Relaxed structures from a DFT study of the reaction BH3(g) → BH2* + H* (dissociative adsorption) at the two atoms of one dimer (bare Si and bare Si) on clean Si(001)-2×1, with one C atom just under the site

They can include metastable forms and reference structures, such as a clean host or a free molecule. Learned potentials proposed many of the starting structures, and made any amorphous part.

A slab (BCH35Si111), relaxed in r2SCAN+rVV10 with the first 64 atoms held:
148
Lattice="15.3748 0 0 0 15.3748 0 0 0 25" pbc="T T F"
H 1.922 0.789 6
H 5.766 0.789 6
H 9.609 0.789 6
H 13.453 0.789 6
H 1.922 3.055 6
H 5.766 3.055 6
H 9.609 3.055 6
H 13.453 3.055 6
H 1.922 4.633 6
H 5.766 4.633 6
H 9.609 4.633 6
H 13.453 4.633 6
H 1.922 6.899 6
H 5.766 6.899 6
H 9.609 6.899 6
H 13.453 6.899 6
H 1.922 8.476 6
H 5.766 8.476 6
H 9.609 8.476 6
H 13.453 8.476 6
H 1.922 10.742 6
H 5.766 10.742 6
H 9.609 10.742 6
H 13.453 10.742 6
H 1.922 12.32 6
H 5.766 12.32 6
H 9.609 12.32 6
H 13.453 12.32 6
H 1.922 14.586 6
H 5.766 14.586 6
H 9.609 14.586 6
H 13.453 14.586 6
Si 1.922 1.922 6.968
Si 5.766 1.922 6.968
Si 9.609 1.922 6.968
Si 13.453 1.922 6.968
Si 1.922 5.766 6.968
Si 5.766 5.766 6.968
Si 9.609 5.766 6.968
Si 13.453 5.766 6.968
Si 1.922 9.609 6.968
Si 5.766 9.609 6.968
Si 9.609 9.609 6.968
Si 13.453 9.609 6.968
Si 1.922 13.453 6.968
Si 5.766 13.453 6.968
Si 9.609 13.453 6.968
Si 13.453 13.453 6.968
Si 0 1.922 8.327
Si 3.844 1.922 8.327
Si 7.687 1.922 8.327
Si 11.531 1.922 8.327
Si 0 5.766 8.327
Si 3.844 5.766 8.327
Si 7.687 5.766 8.327
Si 11.531 5.766 8.327
Si 0 9.609 8.327
Si 3.844 9.609 8.327
Si 7.687 9.609 8.327
Si 11.531 9.609 8.327
Si 0 13.453 8.327
Si 3.844 13.453 8.327
Si 7.687 13.453 8.327
Si 11.531 13.453 8.327
Si 7.621 0 9.684
Si 11.527 0.006 9.701
Si 15.294 0.001 9.687
Si 0.015 3.844 9.685
Si 7.694 3.841 9.676
Si 3.931 3.85 9.679
Si 11.609 3.851 9.684
Si 3.88 7.676 9.692
Si 7.621 7.696 9.653
Si 11.554 7.682 9.686
Si 15.33 7.684 9.681
Si 3.891 11.533 9.677
Si 7.656 11.531 9.681
Si 11.569 11.525 9.698
Si 15.34 11.53 9.687
Si 3.852 15.373 9.685
Si 1.989 3.845 10.946
Si 9.657 3.875 10.95
Si 1.912 7.67 10.945
Si 9.562 7.702 10.908
Si 1.936 11.529 10.937
Si 1.878 15.371 10.937
Si 9.555 0.035 10.974
Si 9.603 11.543 10.966
Si 5.827 3.844 11.128
Si 13.509 3.828 11.123
Si 5.778 7.661 11.141
Si 13.44 7.681 11.13
Si 5.777 11.539 11.127
Si 5.732 15.368 11.136
Si 13.407 0.009 11.161
Si 13.461 11.525 11.154
Si 1.915 1.916 12.264
Si 9.559 1.971 12.298
Si 2.048 5.759 12.292
Si 9.463 5.821 12.257
Si 1.913 9.603 12.255
Si 9.554 9.593 12.268
Si 1.9 13.449 12.266
Si 9.575 13.471 12.287
Si 5.75 1.92 12.525
Si 6.099 5.742 12.546
Si 13.513 5.748 12.508
Si 5.729 9.609 12.505
Si 5.745 13.45 12.55
Si 13.428 1.941 12.575
Si 13.449 9.587 12.555
Si 13.427 13.45 12.564
C 7.892 5.734 13.358
Si 11.467 5.607 13.739
Si 0.105 1.823 13.809
Si 3.738 2.018 13.788
Si 7.739 1.999 13.803
Si 11.371 2.076 13.813
Si 3.96 5.657 13.812
Si 0.178 5.859 13.789
Si 7.7 9.387 13.791
Si 0.113 9.482 13.804
Si 3.726 9.713 13.777
Si 11.385 9.654 13.774
Si 3.715 13.337 13.797
Si 11.386 13.356 13.811
Si 7.763 13.55 13.816
Si 0.087 13.557 13.809
Si 10.514 0.04 14.525
Si 1.045 3.838 14.537
Si 8.355 4.248 14.527
Si 2.943 7.644 14.514
Si 10.602 7.562 14.466
Si 0.979 11.524 14.53
Si 2.844 15.372 14.535
Si 8.623 11.44 14.557
Si 8.217 7.164 14.655
Si 8.299 0.088 15.179
Si 3.283 3.847 15.237
Si 10.696 3.934 15.196
Si 0.708 7.665 15.247
Si 10.845 11.485 15.195
Si 0.619 0.001 15.262
Si 3.203 11.519 15.255
H 7.673 4.804 15.892
H 6.267 6.134 16.209
B 7.472 6.158 16.258
H 7.994 6.163 17.333

A slab (BCH35Si111), relaxed in r2SCAN+rVV10 with the first 64 atoms held:
148
Lattice="15.3748 0 0 0 15.3748 0 0 0 25" pbc="T T F"
H 1.922 0.789 6
H 5.766 0.789 6
H 9.609 0.789 6
H 13.453 0.789 6
H 1.922 3.055 6
H 5.766 3.055 6
H 9.609 3.055 6
H 13.453 3.055 6
H 1.922 4.633 6
H 5.766 4.633 6
H 9.609 4.633 6
H 13.453 4.633 6
H 1.922 6.899 6
H 5.766 6.899 6
H 9.609 6.899 6
H 13.453 6.899 6
H 1.922 8.476 6
H 5.766 8.476 6
H 9.609 8.476 6
H 13.453 8.476 6
H 1.922 10.742 6
H 5.766 10.742 6
H 9.609 10.742 6
H 13.453 10.742 6
H 1.922 12.32 6
H 5.766 12.32 6
H 9.609 12.32 6
H 13.453 12.32 6
H 1.922 14.586 6
H 5.766 14.586 6
H 9.609 14.586 6
H 13.453 14.586 6
Si 1.922 1.922 6.968
Si 5.766 1.922 6.968
Si 9.609 1.922 6.968
Si 13.453 1.922 6.968
Si 1.922 5.766 6.968
Si 5.766 5.766 6.968
Si 9.609 5.766 6.968
Si 13.453 5.766 6.968
Si 1.922 9.609 6.968
Si 5.766 9.609 6.968
Si 9.609 9.609 6.968
Si 13.453 9.609 6.968
Si 1.922 13.453 6.968
Si 5.766 13.453 6.968
Si 9.609 13.453 6.968
Si 13.453 13.453 6.968
Si 0 1.922 8.327
Si 3.844 1.922 8.327
Si 7.687 1.922 8.327
Si 11.531 1.922 8.327
Si 0 5.766 8.327
Si 3.844 5.766 8.327
Si 7.687 5.766 8.327
Si 11.531 5.766 8.327
Si 0 9.609 8.327
Si 3.844 9.609 8.327
Si 7.687 9.609 8.327
Si 11.531 9.609 8.327
Si 0 13.453 8.327
Si 3.844 13.453 8.327
Si 7.687 13.453 8.327
Si 11.531 13.453 8.327
Si 11.533 0.002 9.694
Si 15.295 0.001 9.686
Si 0.001 3.847 9.69
Si 7.67 3.833 9.659
Si 3.929 3.855 9.687
Si 11.595 3.851 9.688
Si 3.89 7.672 9.701
Si 7.642 7.695 9.667
Si 11.556 7.68 9.691
Si 15.328 7.685 9.687
Si 3.89 11.535 9.674
Si 7.662 11.537 9.676
Si 11.582 11.532 9.69
Si 15.338 11.53 9.692
Si 3.846 15.371 9.68
Si 7.615 15.372 9.677
Si 9.557 0.001 10.949
Si 1.98 3.849 10.947
Si 9.615 3.847 10.923
Si 1.915 7.672 10.947
Si 9.578 7.7 10.942
Si 1.938 11.528 10.936
Si 9.619 11.558 10.942
Si 1.877 15.37 10.938
Si 13.492 3.845 11.136
Si 5.834 3.858 11.143
Si 13.438 7.69 11.144
Si 5.779 11.547 11.115
Si 5.724 15.359 11.124
Si 13.409 0.008 11.159
Si 5.8 7.653 11.156
Si 13.46 11.521 11.166
Si 9.617 9.637 12.245
Si 1.915 1.919 12.261
Si 9.57 1.937 12.251
Si 2.041 5.761 12.296
Si 9.553 5.764 12.254
Si 1.916 9.604 12.258
Si 1.906 13.448 12.266
Si 9.585 13.466 12.288
Si 5.738 1.911 12.502
Si 13.479 5.762 12.536
Si 5.73 9.62 12.487
Si 13.435 1.943 12.568
Si 6.117 5.746 12.599
Si 13.421 9.593 12.585
Si 5.754 13.451 12.55
Si 13.433 13.455 12.566
C 7.937 5.726 13.477
Si 11.399 5.684 13.721
Si 7.744 9.513 13.707
Si 0.109 1.829 13.808
Si 7.732 1.907 13.762
Si 3.738 2.015 13.785
Si 11.369 2.059 13.785
Si 3.951 5.655 13.822
Si 0.164 5.87 13.797
Si 0.109 9.488 13.803
Si 11.352 9.646 13.819
Si 3.735 9.713 13.775
Si 3.724 13.334 13.797
Si 11.399 13.361 13.824
Si 0.095 13.557 13.811
Si 7.772 13.574 13.825
Si 8.589 4.063 14.209
Si 8.486 7.356 14.382
Si 10.502 0.026 14.527
Si 1.04 3.849 14.536
Si 2.942 7.65 14.518
Si 0.988 11.523 14.532
Si 2.851 15.367 14.533
Si 8.68 11.515 14.563
Si 10.762 7.615 14.875
Si 10.727 3.919 15.138
Si 8.282 0.082 15.237
Si 3.278 3.84 15.241
Si 10.887 11.508 15.23
Si 0.628 0.005 15.257
Si 0.711 7.676 15.251
Si 3.215 11.517 15.255
H 8.126 7.215 15.949
B 9.441 7.389 16.43
H 9.541 6.342 17.002
H 9.205 8.389 17.046
